Relaxed point defects in ZnTi3N2 (P63/mmc)

Each is one defect in a periodic cell, named by the atoms that it adds and removes. Nearby atoms may have rearranged, and its site needn't be the most stable one. Unless it was free, the lattice is the bulk crystal's, which may come from another functional.

B in place of one N atom (BN35Ti54Zn18), relaxed in PBEsol:
108
Lattice="-9.0269 0 0 4.5134 -7.8175 0 0 0 17.8136" pbc="T T T"
Ti -1.507 -7.816 0.004
Ti 1.507 -7.816 0.004
Ti 4.513 -7.816 0
Ti -3.01 -5.212 0
Ti 0 -5.213 0.006
Ti 3.01 -5.212 0
Ti -7.521 -2.605 0.006
Ti -4.513 -2.608 0.004
Ti -1.506 -2.605 0.006
N -3.009 -6.949 1.245
N 0 -6.948 1.247
N 3.009 -6.949 1.245
N -4.513 -4.343 1.245
N -1.507 -4.344 1.248
N 1.507 -4.344 1.248
N -6.019 -1.738 1.247
N -3.008 -1.738 1.247
N 0 -1.734 1.248
Ti -4.513 -6.08 2.266
Ti -1.506 -6.081 2.278
Ti 1.506 -6.081 2.278
Ti -6.017 -3.475 2.278
Ti -3.01 -3.475 2.278
Ti 0 -3.474 2.268
Ti -7.522 -0.867 2.278
Ti -4.513 -0.869 2.269
Ti -1.505 -0.867 2.278
Zn 0 -5.198 4.445
Zn -4.513 -2.585 4.449
Zn -1.493 -2.613 4.445
Zn 1.493 -2.613 4.445
Zn -6 -0.01 4.449
Zn -3.027 -0.01 4.449
Zn -4.513 -7.79 4.451
Zn -5.994 -5.225 4.451
Zn -3.033 -5.225 4.451
Ti -1.503 -6.079 6.615
Ti 1.503 -6.079 6.615
Ti -6.02 -3.473 6.615
Ti -3.007 -3.473 6.615
Ti 0 -3.474 6.615
Ti -7.522 -0.871 6.615
Ti -4.513 -0.869 6.632
Ti -1.505 -0.871 6.615
Ti -4.513 -6.08 6.652
N -1.502 -4.342 7.648
N 1.502 -4.342 7.648
N 0 -1.74 7.648
N -3.001 -6.954 7.657
N 3.001 -6.954 7.657
N 0 -6.949 7.653
N -4.513 -4.334 7.657
N -6.018 -1.737 7.653
N -3.009 -1.737 7.653
Ti -2.99 -5.201 8.893
Ti 0 -5.214 8.895
Ti 2.99 -5.201 8.893
Ti -7.521 -2.605 8.895
Ti -4.513 -2.607 8.899
Ti -1.506 -2.605 8.895
Ti -6.019 0.001 8.899
Ti -3.008 0.001 8.899
Ti 0 -0.022 8.893
N -1.495 -6.082 10.147
N 1.495 -6.082 10.147
N -6.021 -3.465 10.147
N -3.006 -3.465 10.147
N 0 -3.474 10.146
N -7.516 -0.875 10.147
N -4.513 -0.869 10.143
N -1.511 -0.875 10.147
B -4.513 -6.08 10.19
Ti -2.952 -6.982 11.227
Ti 0 -6.956 11.181
Ti 2.952 -6.982 11.227
Ti -4.513 -4.277 11.227
Ti -1.508 -4.345 11.17
Ti 1.508 -4.345 11.17
Ti -6.012 -1.734 11.181
Ti -3.015 -1.734 11.181
Ti 0 -1.734 11.17
Zn -2.968 -5.188 13.372
Zn 0 -5.214 13.359
Zn 2.968 -5.188 13.372
Zn -7.52 -2.605 13.359
Zn -4.513 -2.554 13.38
Zn -1.507 -2.605 13.359
Zn -5.973 -0.026 13.38
Zn -3.054 -0.026 13.38
Zn 0 -0.047 13.372
Ti -3.008 -6.95 15.534
Ti 3.008 -6.95 15.534
Ti -4.513 -4.342 15.534
Ti 0 -6.947 15.55
Ti -1.501 -4.341 15.552
Ti 1.501 -4.341 15.552
Ti -6.02 -1.738 15.55
Ti -3.007 -1.738 15.55
Ti 0 -1.741 15.552
N -4.513 -6.08 16.56
N -1.507 -6.081 16.573
N 1.507 -6.081 16.573
N -6.016 -3.476 16.573
N -3.01 -3.476 16.573
N 0 -3.474 16.58
N -7.523 -0.866 16.573
N -4.513 -0.869 16.578
N -1.504 -0.866 16.573
